Relaxed structures from a DFT study of interstitial H at the intrinsic stacking fault on (111) in GaN (F-43m)

They can include metastable forms and reference structures, such as a clean host or a free molecule. Learned potentials proposed many of the starting structures, and made any amorphous part.

A guest at one site (Ga96HN96, charge +1), relaxed in r2SCAN:
193
Lattice="9.543 -5.5097 0 0 11.0193 0 0 0 20.7713" pbc="T T T"
Ga 4.772 -2.749 0.005
Ga 7.954 -2.748 0.004
Ga 0.002 0.005 0.006
Ga 3.182 0.005 0.006
Ga 6.363 0.005 0.009
Ga 1.593 2.761 0.004
Ga 4.776 2.761 0.006
Ga 7.955 2.759 0.009
Ga 0.002 5.514 0.01
Ga 3.185 5.514 0.009
Ga 6.366 5.515 0.007
Ga 1.592 8.268 0.008
N 4.77 -2.744 1.953
N 7.954 -2.744 1.954
N 0.002 0.009 1.956
N 3.182 0.01 1.955
N 6.364 0.009 1.96
N 1.594 2.765 1.953
N 4.778 2.765 1.955
N 7.956 2.763 1.959
N 0.003 5.518 1.96
N 3.185 5.518 1.96
N 6.366 5.519 1.957
N 1.592 8.272 1.958
Ga 6.36 -3.66 2.589
Ga 1.593 -0.91 2.595
Ga 4.771 -0.908 2.598
Ga 7.954 -0.909 2.6
Ga 0.003 1.848 2.59
Ga 3.187 1.849 2.589
Ga 6.366 1.846 2.601
Ga 1.594 4.6 2.6
Ga 4.777 4.601 2.6
Ga 7.955 4.6 2.597
Ga 0.003 7.354 2.601
Ga 3.183 7.355 2.6
N 6.354 -3.653 4.539
N 0.003 1.851 4.544
N 3.193 1.855 4.54
N 1.594 -0.905 4.55
N 4.77 -0.904 4.551
N 7.955 -0.906 4.555
N 6.368 1.849 4.556
N 1.595 4.603 4.554
N 4.779 4.604 4.555
N 7.956 4.605 4.552
N 0.003 7.359 4.558
N 3.182 7.358 4.554
Ga 7.942 -4.568 5.162
Ga 3.183 -1.825 5.191
Ga 6.36 -1.821 5.188
Ga 1.606 0.94 5.162
Ga 4.775 0.932 5.19
Ga 7.956 0.929 5.195
Ga 0.004 3.686 5.191
Ga 3.188 3.686 5.191
Ga 6.368 3.685 5.195
Ga 1.594 6.438 5.194
Ga 4.774 6.442 5.19
Ga 0.004 9.196 5.185
N 7.934 -4.554 7.113
N 6.356 -1.817 7.142
N 1.618 0.95 7.116
N 4.772 0.933 7.146
N 0.005 3.686 7.148
N 3.191 3.686 7.147
N 4.776 6.441 7.147
N 3.181 -1.826 7.151
N 7.959 0.934 7.156
N 6.374 3.685 7.158
N 1.594 6.442 7.152
N 0.007 9.218 7.158
Ga 0.008 0.076 7.66
Ga 4.774 -2.744 7.791
Ga 7.946 -2.725 7.78
Ga 3.187 0.009 7.783
Ga 6.36 0.016 7.784
Ga 1.6 2.775 7.786
Ga 4.779 2.767 7.793
Ga 7.966 2.769 7.784
Ga 0.006 5.52 7.792
Ga 3.189 5.519 7.784
Ga 6.365 5.525 7.785
Ga 1.593 8.278 7.781
N 9.478 -5.339 9.639
H 9.018 4.77 9.649
N 7.934 -2.697 9.733
N 3.173 -0.01 9.74
N 6.343 0.01 9.737
N 1.586 2.736 9.742
N 4.788 2.756 9.746
N 0.006 5.513 9.749
N 3.203 5.483 9.737
N 6.373 5.516 9.743
N 1.634 8.222 9.745
N 4.772 8.261 9.744
N 7.971 2.753 9.758
Ga 7.876 -4.485 10.412
Ga 3.202 -1.839 10.407
Ga 6.342 -1.815 10.396
Ga 1.615 0.912 10.402
Ga 4.764 0.925 10.396
Ga 7.93 0.872 10.398
Ga 0.003 3.674 10.394
Ga 3.19 3.653 10.393
Ga 6.364 3.683 10.411
Ga 1.632 6.359 10.399
Ga 4.772 6.424 10.394
Ga 0.061 8.778 10.582
N 7.951 -4.588 12.339
N 6.361 -1.837 12.341
N 1.582 0.903 12.332
N 4.767 0.914 12.34
N 7.951 0.913 12.343
N 0.001 3.669 12.338
N 3.18 3.663 12.338
N 1.596 6.42 12.344
N 4.773 6.422 12.34
N 3.184 9.176 12.349
N 6.366 3.67 12.351
N 0.009 9.148 12.407
Ga 9.538 -5.506 12.991
Ga 7.953 -2.746 13.002
Ga 3.181 -0.006 12.998
Ga 6.354 -0.006 12.999
Ga 1.589 2.75 12.99
Ga 4.768 2.749 12.997
Ga 7.922 2.733 13.037
Ga 0.002 5.502 12.998
Ga 3.19 5.496 12.998
Ga 6.36 5.508 13
Ga 1.633 8.239 13.047
Ga 4.779 8.257 12.998
N 7.954 -2.756 14.94
N 3.179 -0.003 14.938
N 6.361 -0.003 14.94
N 1.591 2.749 14.932
N 4.773 2.751 14.939
N 0.001 5.507 14.939
N 3.185 5.504 14.94
N 6.365 5.508 14.94
N 9.542 5.503 14.93
N 4.773 8.26 14.94
N 7.95 2.747 14.961
N 1.598 8.255 14.967
Ga 6.365 -3.675 15.595
Ga 1.591 -0.918 15.597
Ga 4.77 -0.922 15.593
Ga 7.952 -0.919 15.594
Ga 0.001 1.834 15.59
Ga 3.181 1.835 15.592
Ga 6.355 1.829 15.605
Ga 1.592 4.586 15.591
Ga 4.775 4.587 15.594
Ga 7.952 4.591 15.598
Ga 0.001 7.337 15.606
Ga 3.193 7.336 15.607
N 6.364 -3.672 17.537
N 1.59 -0.917 17.538
N 4.771 -0.918 17.536
N 7.953 -0.917 17.536
N 0.002 1.837 17.532
N 3.182 1.837 17.535
N 6.362 1.836 17.544
N 1.593 4.591 17.534
N 4.775 4.592 17.537
N 7.955 4.593 17.538
N 0.002 7.345 17.545
N 3.185 7.344 17.545
Ga 7.955 -4.589 18.187
Ga 3.181 -1.836 18.187
Ga 6.362 -1.835 18.186
Ga 1.592 0.921 18.186
Ga 4.77 0.918 18.189
Ga 7.953 0.918 18.192
Ga 0.002 3.674 18.184
Ga 3.184 3.674 18.185
Ga 6.365 3.674 18.188
Ga 1.593 6.426 18.191
Ga 4.777 6.427 18.191
Ga 0.002 9.183 18.189
N 7.955 -4.586 20.132
N 3.181 -1.832 20.132
N 6.363 -1.831 20.132
N 1.592 0.924 20.131
N 4.773 0.923 20.134
N 7.954 0.922 20.137
N 0.002 3.678 20.13
N 3.185 3.678 20.131
N 6.366 3.678 20.133
N 1.593 6.431 20.136
N 4.775 6.432 20.135
N 0.002 9.187 20.135

A guest at one site (Ga96HN96, charge +1), relaxed in r2SCAN:
193
Lattice="9.543 -5.5097 0 0 11.0193 0 0 0 20.7713" pbc="T T T"
Ga 4.771 -2.755 0.004
Ga 7.953 -2.755 0.005
Ga 0 0 0.004
Ga 3.18 0 0.004
Ga 6.362 0 0.004
Ga 1.59 2.754 0.004
Ga 4.771 2.754 0.005
Ga 7.953 2.755 0.004
Ga 0 5.509 0.004
Ga 3.181 5.509 0.004
Ga 6.362 5.509 0.004
Ga 1.59 8.264 0.005
N 4.772 -2.755 1.952
N 7.953 -2.756 1.953
N 0 0 1.953
N 3.18 0 1.953
N 6.362 -0.001 1.952
N 1.59 2.754 1.953
N 4.77 2.754 1.953
N 7.952 2.755 1.952
N 0 5.51 1.952
N 3.181 5.51 1.952
N 6.362 5.509 1.952
N 1.59 8.265 1.953
Ga 6.362 -3.674 2.597
Ga 1.59 -0.918 2.6
Ga 4.771 -0.919 2.597
Ga 7.953 -0.919 2.597
Ga 0 1.836 2.6
Ga 3.18 1.836 2.6
Ga 6.361 1.836 2.597
Ga 1.59 4.591 2.597
Ga 4.771 4.591 2.597
Ga 7.952 4.591 2.597
Ga 0 7.347 2.597
Ga 3.181 7.347 2.597
N 6.363 -3.675 4.549
N 4.772 -0.919 4.55
N 7.954 -0.919 4.549
N 6.36 1.835 4.549
N 1.59 4.591 4.55
N 4.769 4.59 4.549
N 7.952 4.591 4.55
N 0 7.348 4.549
N 3.181 7.348 4.549
N 1.59 -0.917 4.554
N 0.001 1.835 4.554
N 3.179 1.835 4.554
Ga 3.182 -1.836 5.192
Ga 6.363 -1.838 5.188
Ga 1.59 0.918 5.197
Ga 4.771 0.917 5.192
Ga 7.952 0.918 5.188
Ga 0.001 3.673 5.192
Ga 3.18 3.673 5.192
Ga 6.361 3.672 5.188
Ga 9.542 3.674 5.192
Ga 1.59 6.429 5.188
Ga 4.771 6.428 5.188
Ga 7.953 6.426 5.192
N 6.363 -1.838 7.141
N 7.952 0.918 7.141
N 6.36 3.672 7.141
N 1.59 6.429 7.141
N 4.771 6.428 7.141
N 3.182 -1.835 7.151
N 1.59 0.918 7.163
N 4.77 0.916 7.151
N 0.002 3.672 7.151
N 3.178 3.672 7.151
N 9.542 3.675 7.151
N 7.954 6.426 7.151
Ga 4.775 -2.757 7.783
Ga 7.951 -2.754 7.784
Ga 3.185 -0.003 7.789
Ga 6.365 -0.003 7.783
Ga 1.59 2.759 7.789
Ga 4.773 2.755 7.784
Ga 7.949 2.753 7.783
Ga 0 5.513 7.783
Ga 3.181 5.513 7.783
Ga 6.359 5.507 7.783
Ga 9.539 5.507 7.789
Ga 1.59 8.262 7.784
N 4.774 -2.756 9.734
N 7.95 -2.754 9.738
N 6.364 -0.002 9.734
N 4.774 2.756 9.738
N 7.95 2.754 9.734
N 0.001 5.512 9.734
N 3.18 5.512 9.734
N 6.36 5.507 9.735
N 1.59 8.262 9.738
N 0.002 0.001 9.771
N 3.179 0.001 9.771
N 1.59 2.752 9.771
Ga 1.59 0.918 10.314
Ga 6.359 -1.836 10.381
Ga 9.528 -1.825 10.375
Ga 4.789 0.925 10.375
Ga 7.952 0.918 10.375
Ga 3.196 3.684 10.375
Ga 6.364 3.674 10.381
Ga 9.541 3.654 10.375
Ga 1.59 6.425 10.381
Ga 4.771 6.428 10.375
Ga 7.935 6.435 10.375
Ga 3.183 9.164 10.375
N 6.362 -1.837 12.331
N 9.522 -1.815 12.324
N 4.8 0.925 12.324
N 7.952 0.918 12.326
N 9.534 3.644 12.324
N 3.202 3.694 12.324
N 6.362 3.673 12.331
N 1.59 6.428 12.331
N 4.771 6.428 12.326
N 7.923 6.435 12.324
N 3.189 9.153 12.324
N 1.59 0.918 12.478
Ga 7.946 -2.751 12.987
Ga 3.314 -0.078 12.973
Ga 6.385 -0.006 12.985
Ga 9.536 0.023 12.985
Ga 7.935 2.737 12.985
Ga 4.778 2.758 12.987
Ga 1.59 2.909 12.973
Ga 9.409 5.432 12.973
Ga 3.187 5.532 12.985
Ga 6.339 5.503 12.985
Ga 4.788 8.247 12.985
Ga 1.59 8.256 12.987
H 1.591 0.919 13.511
N 4.771 -2.756 14.929
N 7.949 -2.753 14.928
N 3.183 -0.002 14.912
N 6.362 0 14.929
N 1.59 2.757 14.912
N 4.774 2.756 14.928
N 7.952 2.754 14.929
N -0.001 5.51 14.929
N 3.181 5.51 14.929
N 6.361 5.509 14.929
N 9.54 5.508 14.912
N 1.59 8.261 14.928
Ga 9.533 -3.668 15.582
Ga 4.779 -0.923 15.592
Ga 7.952 -0.917 15.587
Ga 3.191 1.842 15.582
Ga 6.363 1.835 15.587
Ga 9.541 1.836 15.587
Ga 1.59 4.6 15.592
Ga 4.771 4.593 15.587
Ga 7.945 4.587 15.592
Ga 3.182 7.345 15.587
Ga 6.361 7.345 15.587
Ga 1.59 10.089 15.582
N 6.362 -3.673 17.528
N 1.59 -0.918 17.521
N 4.771 -0.918 17.529
N 7.952 -0.919 17.528
N 0.001 1.836 17.521
N 3.18 1.836 17.521
N 6.362 1.836 17.528
N 1.59 4.59 17.529
N 4.771 4.591 17.528
N 7.953 4.591 17.529
N 0 7.346 17.528
N 3.181 7.346 17.528
Ga 7.952 -4.591 18.181
Ga 6.363 -1.837 18.183
Ga 9.542 -1.837 18.181
Ga 1.59 0.918 18.178
Ga 4.772 0.919 18.181
Ga 7.952 0.918 18.182
Ga 3.182 3.673 18.181
Ga 6.361 3.672 18.183
Ga 1.59 6.428 18.183
Ga 4.771 6.428 18.182
Ga 0 9.182 18.181
Ga 3.18 9.182 18.181
N 7.953 -4.591 20.126
N 3.18 -1.836 20.126
N 6.362 -1.837 20.127
N 1.59 0.918 20.123
N 4.77 0.918 20.126
N 7.952 0.918 20.126
N 0 3.672 20.126
N 3.181 3.672 20.126
N 6.362 3.673 20.127
N 1.59 6.428 20.127
N 4.771 6.428 20.126
N 0 9.183 20.126

A guest at one site (Ga96HN96, charge +1), relaxed in r2SCAN:
193
Lattice="9.543 -5.5097 0 0 11.0193 0 0 0 20.7713" pbc="T T T"
Ga 7.953 -2.757 0.008
Ga 3.18 -0.003 0.007
Ga 6.362 -0.001 0.006
Ga 1.59 2.753 0.007
Ga 4.77 2.753 0.008
Ga 7.952 2.753 0.006
Ga -0.001 5.509 0.005
Ga 3.181 5.509 0.005
Ga 6.361 5.508 0.006
Ga 1.59 8.261 0.006
Ga 4.771 8.263 0.006
Ga 0 11.017 0.007
N 4.771 -2.754 1.953
N 7.953 -2.754 1.954
N 0 0 1.953
N 3.18 0 1.953
N 6.361 0.001 1.953
N 1.59 2.756 1.953
N 4.77 2.756 1.954
N 7.952 2.756 1.953
N 0 5.511 1.952
N 3.181 5.511 1.952
N 6.362 5.511 1.953
N 1.59 8.265 1.953
Ga 6.361 -3.672 2.598
Ga 1.59 -0.918 2.598
Ga 4.771 -0.917 2.598
Ga 7.951 -0.916 2.597
Ga 0 1.837 2.598
Ga 3.18 1.837 2.598
Ga 6.362 1.838 2.598
Ga 1.59 4.593 2.597
Ga 4.772 4.593 2.597
Ga 7.952 4.592 2.598
Ga 0 7.347 2.598
Ga 3.181 7.347 2.598
N 6.361 -3.669 4.548
N 4.77 -0.915 4.549
N 7.95 -0.913 4.547
N 0 1.84 4.55
N 3.181 1.84 4.55
N 6.362 1.841 4.548
N 1.59 4.596 4.548
N 4.773 4.596 4.547
N 7.953 4.595 4.549
N 0 7.349 4.549
N 3.18 7.349 4.549
N 1.59 -0.915 4.55
Ga 7.95 -4.587 5.187
Ga 3.181 -1.835 5.189
Ga 6.361 -1.832 5.19
Ga 9.54 -1.83 5.185
Ga 1.59 0.922 5.188
Ga 4.773 0.923 5.187
Ga 7.952 0.923 5.19
Ga 3.183 3.679 5.185
Ga 6.362 3.677 5.19
Ga 1.59 6.432 5.191
Ga 4.771 6.432 5.19
Ga -0.001 9.185 5.189
N 7.948 -4.584 7.141
N 3.181 -1.833 7.144
N 6.361 -1.83 7.144
N 9.537 -1.826 7.139
N 1.59 0.926 7.149
N 4.775 0.925 7.141
N 7.952 0.925 7.145
N 3.186 3.683 7.139
N 6.362 3.679 7.144
N 1.59 6.435 7.146
N 4.771 6.435 7.145
N -0.001 9.186 7.144
Ga 4.773 -2.75 7.785
Ga 7.95 -2.749 7.782
Ga 3.19 0.002 7.77
Ga 6.364 0.005 7.785
Ga 9.542 0.009 7.784
Ga 1.59 2.777 7.757
Ga 4.773 2.761 7.782
Ga 7.95 2.76 7.785
Ga 3.181 5.519 7.784
Ga 6.359 5.515 7.785
Ga 9.533 5.512 7.77
Ga 1.59 8.271 7.788
N 9.538 -5.498 9.731
N 4.772 -2.747 9.741
N 7.951 -2.749 9.739
N 3.185 0.011 9.731
N 6.363 0.006 9.739
N 1.59 2.794 9.719
N 4.772 2.761 9.739
N 7.952 2.763 9.741
N 0 5.519 9.739
N 3.181 5.519 9.74
N 6.36 5.516 9.739
N 1.59 8.276 9.746
Ga 1.59 0.967 10.239
Ga 7.945 -4.583 10.376
Ga 3.187 -1.831 10.376
Ga 6.361 -1.829 10.38
Ga 9.533 -1.823 10.369
Ga 4.778 0.927 10.376
Ga 7.953 0.925 10.378
Ga 3.19 3.686 10.369
Ga 6.362 3.68 10.38
Ga 9.536 3.679 10.376
Ga 1.59 6.436 10.38
Ga 4.77 6.435 10.378
H 1.59 -0.204 11.99
N 3.181 -1.82 12.34
N 6.359 -1.835 12.333
N 1.59 0.785 12.281
N 4.805 0.93 12.333
N 7.966 0.914 12.33
N 0.005 3.647 12.327
N 3.175 3.647 12.327
N 6.364 3.675 12.333
N 1.59 6.429 12.333
N 4.757 6.423 12.33
N 7.918 6.439 12.333
N -0.001 9.2 12.34
Ga 7.938 -2.75 12.989
Ga 6.39 -0.004 12.986
Ga 7.949 2.745 12.983
Ga 1.59 2.815 13.005
Ga 4.785 2.76 12.989
Ga 0.006 5.509 12.982
Ga 3.174 5.509 12.982
Ga 6.333 5.505 12.986
Ga 1.59 8.26 12.992
Ga 4.774 8.255 12.983
Ga 3.323 -0.02 13.059
Ga 9.4 5.49 13.059
N 7.951 -2.759 14.932
N 6.365 -0.006 14.932
N 1.59 2.725 14.918
N 7.952 2.748 14.929
N 4.772 2.751 14.932
N 0.002 5.498 14.926
N 3.178 5.498 14.926
N 6.358 5.503 14.932
N 1.59 8.26 14.932
N 4.771 8.258 14.929
N 3.192 -0.006 14.961
N 9.531 5.504 14.961
Ga 9.531 -3.675 15.6
Ga 4.79 -0.935 15.607
Ga 7.954 -0.923 15.59
Ga 3.192 1.835 15.6
Ga 6.363 1.83 15.588
Ga 1.59 4.586 15.586
Ga 4.769 4.587 15.59
Ga 7.933 4.574 15.607
Ga -0.001 7.338 15.585
Ga 3.181 7.338 15.585
Ga 6.36 7.339 15.588
Ga 1.59 10.089 15.593
N 4.774 -0.925 17.54
N 7.953 -0.922 17.531
N 0 1.833 17.534
N 3.18 1.833 17.534
N 6.36 1.832 17.53
N 1.59 4.582 17.524
N 4.77 4.587 17.531
N 7.949 4.585 17.54
N 0 7.34 17.527
N 3.181 7.34 17.527
N 6.363 7.342 17.53
N 1.59 10.097 17.531
Ga 6.366 -1.843 18.189
Ga 9.542 -1.839 18.187
Ga 1.59 0.913 18.187
Ga 4.772 0.914 18.187
Ga 7.952 0.915 18.184
Ga 3.181 3.67 18.187
Ga 6.357 3.667 18.189
Ga 1.59 6.422 18.18
Ga 4.771 6.424 18.184
Ga 7.951 6.424 18.187
Ga 0 9.176 18.185
Ga 3.18 9.176 18.185
N 6.363 -1.839 20.131
N 1.59 0.916 20.129
N 4.771 0.916 20.129
N 7.952 0.917 20.127
N 0 3.671 20.129
N 3.18 3.671 20.129
N 6.36 3.671 20.131
N 1.59 6.425 20.124
N 4.771 6.426 20.127
N 7.953 6.426 20.129
N 0 9.18 20.128
N 3.18 9.18 20.128

A guest at one site (Ga96HN96, charge +1), relaxed in r2SCAN:
193
Lattice="9.543 -5.5097 0 0 11.0193 0 0 0 20.7713" pbc="T T T"
Ga 7.953 -2.759 0.012
Ga 3.182 -0.006 0.013
Ga 6.362 -0.005 0.009
Ga 4.768 2.747 0.015
Ga 7.953 2.746 0.012
Ga 1.592 2.751 0.012
Ga 0.001 5.502 0.005
Ga 3.182 5.505 0.009
Ga 6.362 5.504 0.013
Ga 1.591 8.256 0.012
Ga 4.777 8.257 0.015
Ga 0.001 11.013 0.013
N 0.001 5.506 1.95
N 7.954 -2.757 1.954
N 3.181 -0.002 1.956
N 6.362 -0.002 1.953
N 1.591 2.753 1.954
N 4.77 2.752 1.957
N 7.954 2.751 1.955
N 3.182 5.508 1.953
N 6.364 5.507 1.956
N 1.591 8.261 1.955
N 4.774 8.261 1.957
N 0.001 11.017 1.955
Ga 6.364 -3.675 2.605
Ga 4.772 -0.92 2.603
Ga 7.953 -0.919 2.602
Ga 0.001 1.834 2.604
Ga 3.18 1.834 2.605
Ga 6.362 1.834 2.603
Ga 1.592 4.59 2.602
Ga 4.772 4.59 2.603
Ga 7.954 4.588 2.604
Ga 0.001 7.343 2.603
Ga 3.182 7.344 2.603
Ga 1.591 10.098 2.604
N 7.953 -0.916 4.549
N 1.592 4.593 4.549
N 6.364 -3.672 4.552
N 1.591 -0.917 4.552
N 4.772 -0.916 4.55
N 0.001 1.838 4.551
N 3.181 1.838 4.552
N 6.363 1.838 4.55
N 4.773 4.593 4.55
N 7.954 4.592 4.552
N 0.001 7.347 4.551
N 3.182 7.347 4.55
Ga 7.954 -4.59 5.196
Ga 3.182 -1.835 5.194
Ga 6.362 -1.834 5.194
Ga 1.591 0.92 5.196
Ga 4.773 0.92 5.194
Ga 7.953 0.92 5.195
Ga 0.001 3.676 5.192
Ga 3.182 3.676 5.194
Ga 6.363 3.674 5.194
Ga 1.592 6.43 5.195
Ga 4.772 6.43 5.194
Ga 0.001 9.184 5.196
N 7.953 -4.586 7.149
N 3.182 -1.833 7.145
N 6.362 -1.83 7.144
N 1.592 0.924 7.149
N 4.774 0.924 7.145
N 7.953 0.924 7.146
N 0.001 3.681 7.143
N 3.183 3.68 7.144
N 6.363 3.677 7.145
N 1.591 6.433 7.146
N 4.771 6.434 7.145
N 0.001 9.188 7.149
Ga 4.773 -2.75 7.788
Ga 7.953 -2.745 7.782
Ga 0.001 0.005 7.788
Ga 3.186 0.004 7.783
Ga 6.363 0.006 7.789
Ga 1.592 2.765 7.782
Ga 4.772 2.76 7.788
Ga 7.952 2.76 7.788
Ga 0.001 5.517 7.788
Ga 3.182 5.516 7.789
Ga 6.359 5.514 7.783
Ga 1.593 8.269 7.788
N 4.773 -2.747 9.741
N 7.952 -2.739 9.735
N 0.001 0.011 9.75
N 3.189 0.006 9.735
N 6.364 0.01 9.741
N 1.593 2.771 9.735
N 4.772 2.763 9.741
N 7.952 2.763 9.742
N 0.001 5.52 9.741
N 3.181 5.519 9.741
N 6.356 5.516 9.735
N 1.593 8.272 9.742
Ga 7.937 -4.574 10.349
Ga 1.608 0.936 10.349
Ga 3.184 -1.829 10.378
Ga 6.36 -1.825 10.378
Ga 4.776 0.928 10.38
Ga 7.954 0.926 10.38
Ga 0.001 3.684 10.375
Ga 3.185 3.685 10.378
Ga 6.361 3.681 10.378
Ga 1.591 6.435 10.38
Ga 4.769 6.437 10.38
Ga 0.001 9.183 10.369
N 7.929 -4.565 12.313
N 3.184 -1.826 12.334
N 6.36 -1.824 12.333
N 1.615 0.944 12.313
N 4.774 0.927 12.335
N 7.955 0.931 12.336
N 0.001 3.683 12.332
N 3.185 3.685 12.333
N 6.361 3.683 12.334
N 1.59 6.441 12.336
N 4.771 6.437 12.335
N 0.001 9.206 12.341
Ga 0.001 0.07 12.803
Ga 4.774 -2.748 12.975
Ga 7.948 -2.733 12.963
Ga 3.192 0.004 12.973
Ga 6.364 0.01 12.973
Ga 1.597 2.776 12.963
Ga 4.771 2.762 12.975
Ga 7.942 2.763 12.971
Ga 0.001 5.521 12.974
Ga 3.181 5.52 12.973
Ga 6.353 5.514 12.973
Ga 1.603 8.272 12.971
H 0.002 9.943 14.475
N 7.957 -2.78 14.92
N 3.207 0.006 14.93
N 6.374 -0.007 14.926
N 1.587 2.729 14.92
N 4.774 2.754 14.929
N 7.952 2.763 14.935
N 0.001 5.507 14.927
N 3.171 5.502 14.926
N 6.338 5.516 14.93
N 1.593 8.273 14.935
N 4.77 8.263 14.929
N 0.001 10.886 14.894
Ga 4.796 -0.925 15.585
Ga 7.958 -0.921 15.58
Ga 3.194 1.837 15.587
Ga 6.358 1.824 15.582
Ga 0.001 1.889 15.591
Ga 1.587 4.589 15.58
Ga 4.748 4.585 15.585
Ga 0.001 7.339 15.59
Ga 3.186 7.334 15.582
Ga 6.35 7.347 15.587
Ga 1.717 -0.946 15.657
Ga 7.828 4.563 15.657
N 4.775 -0.927 17.53
N 7.956 -0.932 17.524
N 0.001 1.803 17.508
N 3.182 1.83 17.529
N 6.362 1.827 17.528
N 1.589 4.578 17.524
N 4.77 4.583 17.53
N 0.001 7.339 17.53
N 3.182 7.337 17.528
N 6.363 7.34 17.529
N 7.942 4.582 17.561
N 1.602 10.091 17.561
Ga 6.365 -1.843 18.186
Ga 1.602 0.914 18.195
Ga 4.773 0.909 18.186
Ga 7.953 0.908 18.183
Ga 0.001 3.664 18.18
Ga 3.18 3.666 18.186
Ga 6.345 3.654 18.205
Ga 1.592 6.417 18.183
Ga 4.772 6.419 18.186
Ga 7.943 6.423 18.195
Ga 0.001 9.167 18.193
Ga 3.2 9.164 18.205
N 6.364 -1.842 20.128
N 1.59 0.914 20.131
N 4.771 0.912 20.128
N 7.953 0.911 20.125
N 0.001 3.661 20.12
N 3.181 3.668 20.128
N 6.359 3.665 20.139
N 1.591 6.42 20.125
N 4.774 6.422 20.128
N 7.954 6.423 20.131
N 0.001 9.176 20.131
N 3.185 9.174 20.139
